Relaxed structures: P63/mmc C(0001) on Fm-3m RbCl(100)

21 cells of C(0001) on 5 of RbCl(100), with [5-4-10] along [001]; the film is strained by +0.9% and −2.9% in the plane and +0.1% along its normal. The learned potential PET-MAD placed the film on the substrate, for up to three pairs of terminations. DFT then relaxed up to 6 Å on each side of the interface, with the rest of the substrate held and the rest of the film rigid, and the same atoms of each slab alone.

The interface (C168Cl30Rb30), relaxed in r2SCAN+rVV10:
228
Lattice="4.634 4.634 0 -13.902 9.268 0 0 0 44.8" pbc="T T F"
Cl -0.005 0.005 6.808
Rb -2.32 2.321 6.81
Rb 2.314 2.321 6.81
Cl -4.639 4.639 6.808
Cl -0.005 4.639 6.808
Rb -6.954 6.955 6.81
Rb -2.32 6.955 6.81
Cl -9.273 9.273 6.808
Cl -4.639 9.273 6.808
Rb -6.954 11.589 6.81
Rb 0.008 0.008 10.068
Cl -2.314 2.325 10.058
Cl 2.32 2.325 10.058
Rb -4.626 4.642 10.068
Rb 0.008 4.642 10.068
Cl -6.948 6.959 10.058
Cl -2.314 6.959 10.058
Rb -9.26 9.276 10.068
Rb -4.626 9.276 10.068
Cl -6.948 11.592 10.058
Cl 0 0 13.353
Rb -2.317 2.317 13.353
Rb 2.317 2.317 13.353
Cl -4.634 4.634 13.353
Cl 0 4.634 13.353
Rb -6.951 6.951 13.353
Rb -2.317 6.951 13.353
Cl -9.268 9.268 13.353
Cl -4.634 9.268 13.353
Rb -6.951 11.585 13.353
Rb 0 0 16.629
Cl -2.317 2.317 16.629
Cl 2.317 2.317 16.629
Rb -4.634 4.634 16.629
Rb 0 4.634 16.629
Cl -6.951 6.951 16.629
Cl -2.317 6.951 16.629
Rb -9.268 9.268 16.629
Rb -4.634 9.268 16.629
Cl -6.951 11.585 16.629
Rb -11.592 11.566 19.834
Cl -9.27 13.878 19.846
Rb -2.32 2.305 19.943
Cl -9.251 9.242 19.873
Rb -6.932 11.556 19.867
Cl -4.627 4.62 20.029
Cl -0.006 4.626 19.955
Rb -6.931 6.929 19.994
Rb -2.308 6.936 20.031
Cl -4.611 9.243 20.001
Cl -11.588 11.536 23.001
Rb -9.263 13.833 23.035
Rb -9.252 9.228 23.085
Cl -6.925 11.535 23.074
Cl -2.301 2.274 23.226
Rb 0.022 4.586 23.251
Cl -6.929 6.922 23.344
Rb -4.617 9.245 23.338
Rb -4.608 4.597 23.379
Cl -2.295 6.917 23.426
C -12.397 8.471 26.233
C -12.995 9.738 26.238
C -10.785 10.835 26.222
C -8.569 11.93 26.246
C -9.976 12.007 26.213
C -0.5 0.545 26.33
C 3.328 4.004 26.287
C -10.992 8.398 26.332
C -10.187 9.573 26.307
C -12.19 10.913 26.253
C 1.12 2.903 26.398
C 1.928 4.076 26.435
C -7.977 10.672 26.408
C -1.086 1.798 26.545
C -10.408 7.144 26.549
C -8.786 9.501 26.459
C -0.275 2.967 26.591
C -6.584 10.608 26.602
C 1.347 5.322 26.699
C -8.206 8.253 26.717
C -2.476 1.857 26.763
C -9.017 7.083 26.772
C -0.853 4.211 26.867
C -0.043 5.382 26.925
C -6.818 8.196 26.945
C -6.007 9.365 26.886
C -3.05 3.103 27.036
C -8.438 5.838 27.048
C -2.244 4.277 27.084
C -4.615 9.301 27.098
C -4.447 3.168 27.217
C -7.042 5.775 27.228
C -0.622 6.632 27.176
C -6.234 6.948 27.191
C -5.041 4.43 27.346
C -2.831 5.532 27.286
C -2.021 6.704 27.315
C -4.833 6.873 27.319
C -4.026 8.046 27.295
C -6.449 4.51 27.351
C -4.237 5.607 27.357
C -2.621 7.968 27.361
C -8.896 12.601 29.649
C 0.585 1.137 29.723
C 4.411 4.598 29.698
C -11.318 9.064 29.696
C -11.913 10.329 29.653
C -9.701 11.427 29.659
C -11.107 11.502 29.661
C -7.493 12.527 29.726
C 2.204 3.495 29.796
C 3.012 4.667 29.84
C -9.919 8.996 29.838
C -9.11 10.167 29.797
C 0.001 2.39 29.931
C -6.906 11.275 29.929
C 0.809 3.561 29.98
C -7.717 10.106 29.982
C -1.39 2.451 30.137
C 2.432 5.916 30.084
C -9.34 7.75 30.086
C -5.516 11.214 30.137
C 0.23 4.807 30.238
C -7.141 8.859 30.242
C 1.04 5.977 30.29
C -7.949 7.688 30.29
C -1.972 3.699 30.379
C -1.165 4.871 30.425
C -5.748 8.795 30.428
C -4.939 9.966 30.385
C -3.37 3.768 30.535
C -7.365 6.437 30.504
C 0.457 7.23 30.501
C -3.541 9.901 30.536
C -3.964 5.029 30.643
C -1.753 6.13 30.588
C -5.964 6.366 30.612
C -0.945 7.302 30.61
C -5.158 7.539 30.591
C -2.95 8.64 30.645
C -5.37 5.102 30.665
C -3.158 6.201 30.657
C -3.754 7.466 30.654
C -1.544 8.564 30.665
C -0.764 1.276 33.778
C 0.044 2.445 33.777
C 1.443 2.379 33.778
C -2.75 2.599 33.778
C 2.25 3.548 33.777
C -0.543 3.703 33.778
C -1.942 3.769 33.777
C -4.736 3.924 33.778
C 4.457 4.652 33.777
C 1.663 4.806 33.778
C 0.264 4.872 33.777
C -2.529 5.027 33.778
C -3.928 5.093 33.777
C -6.722 5.247 33.778
C 2.471 5.976 33.777
C -0.323 6.13 33.778
C -1.722 6.196 33.777
C -5.914 6.417 33.777
C -4.515 6.351 33.778
C -8.708 6.572 33.778
C 0.485 7.3 33.777
C -3.708 7.52 33.777
C -2.309 7.454 33.778
C -7.9 7.741 33.777
C -6.501 7.675 33.778
C -10.694 7.896 33.778
C -1.501 8.624 33.777
C -5.694 8.844 33.777
C -4.295 8.778 33.778
C -8.487 8.999 33.778
C -9.886 9.065 33.777
C -12.68 9.22 33.778
C -3.487 9.948 33.777
C -6.281 10.102 33.778
C -7.68 10.168 33.777
C -10.473 10.323 33.778
C -11.872 10.389 33.777
C -5.473 11.272 33.777
C -8.267 11.426 33.778
C -9.666 11.492 33.777
C -7.459 12.596 33.777
C -10.253 12.75 33.778
C 0.62 1.117 37.313
C -1.366 2.441 37.313
C 0.033 2.375 37.314
C 0.841 3.544 37.313
C 2.239 3.478 37.314
C -1.953 3.699 37.314
C -3.352 3.765 37.313
C 3.047 4.648 37.313
C 4.446 4.582 37.314
C 0.253 4.802 37.314
C -1.145 4.868 37.313
C -3.939 5.023 37.314
C -5.338 5.089 37.313
C 2.46 5.906 37.314
C 1.061 5.972 37.313
C -1.733 6.126 37.314
C -3.131 6.192 37.313
C -5.925 6.347 37.314
C -7.324 6.413 37.313
C 0.474 7.23 37.314
C -0.925 7.296 37.313
C -5.117 7.516 37.313
C -3.719 7.45 37.314
C -9.31 7.737 37.313
C -7.911 7.671 37.314
C -2.911 8.62 37.313
C -1.512 8.554 37.314
C -7.103 8.84 37.313
C -5.705 8.774 37.314
C -9.897 8.995 37.314
C -11.296 9.061 37.313
C -4.897 9.944 37.313
C -3.498 9.878 37.314
C -7.691 10.098 37.314
C -9.089 10.164 37.313
C -11.883 10.319 37.314
C -5.484 11.202 37.314
C -6.883 11.268 37.313
C -9.677 11.422 37.314
C -11.075 11.488 37.313
C -7.47 12.526 37.314
C -8.869 12.592 37.313

The strained slab of P63/mmc C(0001) alone (C168), relaxed in r2SCAN+rVV10:
168
Lattice="4.634 4.634 0 -13.902 9.268 0 0 0 25.6" pbc="T T F"
C -10.297 6.99 7.193
C -8.08 8.084 7.225
C -8.685 9.353 7.208
C -6.468 10.448 7.197
C -7.88 10.529 7.224
C -8.886 6.908 7.25
C -10.899 8.258 7.279
C -5.867 9.183 7.317
C -10.092 9.433 7.315
C -6.674 8.008 7.361
C -8.473 11.791 7.403
C -8.294 5.652 7.463
C -12.3 8.331 7.456
C -4.469 9.113 7.521
C -6.092 6.76 7.646
C -10.676 10.685 7.571
C -9.866 11.857 7.634
C -6.904 5.589 7.713
C -12.875 9.574 7.766
C -12.063 10.745 7.835
C -4.707 6.703 7.921
C -3.894 7.873 7.851
C -0.358 0.362 8.04
C 3.464 3.827 7.971
C -6.332 4.353 8.059
C -2.508 7.814 8.127
C 1.266 2.716 8.172
C 2.076 3.887 8.234
C -0.936 1.606 8.347
C -4.942 4.29 8.312
C -4.133 5.464 8.253
C -0.128 2.779 8.399
C -1.927 6.567 8.415
C -2.338 1.679 8.519
C -4.35 3.032 8.531
C 1.488 5.138 8.484
C -2.736 5.392 8.46
C -2.941 2.947 8.594
C -0.725 4.04 8.569
C -2.136 4.126 8.588
C 0.079 5.218 8.585
C -0.523 6.489 8.557
C -9.362 7.741 10.681
C -7.148 8.837 10.732
C -9.963 9.008 10.745
C -7.749 10.104 10.688
C -5.535 11.2 10.694
C -6.944 11.28 10.709
C -7.955 7.663 10.767
C -4.94 9.938 10.848
C -9.156 10.184 10.786
C -5.748 8.764 10.894
C -11.361 9.08 10.927
C -7.534 12.541 10.878
C -7.372 6.41 11.011
C -9.736 11.435 11.046
C -3.548 9.873 11.069
C -8.925 12.606 11.102
C -5.17 7.522 11.191
C -11.936 10.323 11.231
C -5.983 6.352 11.255
C -11.126 11.494 11.291
C 4.405 4.576 11.425
C -3.783 7.465 11.446
C -2.972 8.635 11.39
C 0.579 1.115 11.483
C 2.204 3.47 11.599
C 3.013 4.642 11.649
C -5.406 5.111 11.565
C -1.581 8.574 11.624
C -0.003 2.366 11.74
C -3.202 6.217 11.716
C 0.806 3.538 11.782
C -4.009 5.044 11.759
C 2.42 5.898 11.848
C -0.992 7.319 11.835
C -1.407 2.438 11.875
C -2.004 3.705 11.939
C -3.413 3.784 11.91
C 0.208 4.8 11.917
C -1.201 4.882 11.943
C 1.013 5.975 11.926
C -1.8 6.146 11.861
C 0.414 7.244 11.923
C -0.87 1.367 15.086
C -0.062 2.536 15.085
C 1.337 2.47 15.086
C -2.856 2.691 15.086
C 2.145 3.639 15.085
C 3.544 3.573 15.086
C -0.649 3.794 15.086
C -2.048 3.86 15.085
C -4.841 4.014 15.086
C 4.351 4.743 15.085
C 1.558 4.897 15.086
C 0.159 4.963 15.085
C -2.635 5.118 15.086
C -4.034 5.184 15.085
C -6.828 5.338 15.086
C 2.365 6.067 15.085
C -0.428 6.221 15.086
C -1.827 6.287 15.085
C -4.621 6.442 15.086
C -6.02 6.508 15.085
C -8.813 6.662 15.086
C 0.379 7.391 15.085
C -2.414 7.545 15.086
C -3.813 7.611 15.085
C -8.006 7.832 15.085
C -6.607 7.766 15.086
C -10.8 7.987 15.086
C -1.607 8.715 15.085
C -5.799 8.935 15.085
C -4.4 8.869 15.086
C -8.593 9.09 15.086
C -9.992 9.156 15.085
C -12.786 9.31 15.086
C -3.593 10.039 15.085
C -6.386 10.193 15.086
C -7.785 10.259 15.085
C -10.579 10.414 15.086
C -11.978 10.48 15.085
C -5.579 11.363 15.085
C -8.372 11.517 15.086
C -9.771 11.583 15.085
C -7.565 12.687 15.085
C 0.514 1.208 18.621
C -1.472 2.532 18.621
C -0.073 2.466 18.622
C 0.735 3.635 18.621
C 2.134 3.569 18.622
C -2.059 3.79 18.622
C -3.458 3.856 18.621
C 2.942 4.739 18.621
C 4.341 4.673 18.622
C 0.148 4.893 18.622
C -1.251 4.959 18.621
C -4.045 5.114 18.622
C -5.444 5.18 18.621
C 2.354 5.997 18.622
C 0.956 6.063 18.621
C -1.838 6.217 18.622
C -3.237 6.283 18.621
C -6.031 6.438 18.622
C -7.43 6.504 18.621
C 0.369 7.321 18.622
C -1.03 7.387 18.621
C -3.824 7.541 18.622
C -5.223 7.607 18.621
C -9.416 7.828 18.621
C -8.017 7.762 18.622
C -1.617 8.645 18.622
C -3.016 8.711 18.621
C -7.209 8.931 18.621
C -5.81 8.865 18.622
C -10.003 9.086 18.622
C -11.402 9.152 18.621
C -5.002 10.035 18.621
C -3.603 9.969 18.622
C -7.796 10.189 18.622
C -9.195 10.255 18.621
C -11.989 10.41 18.622
C -5.589 11.293 18.622
C -6.988 11.359 18.621
C -9.782 11.513 18.622
C -11.181 11.579 18.621
C -7.575 12.617 18.622
C -8.974 12.683 18.621
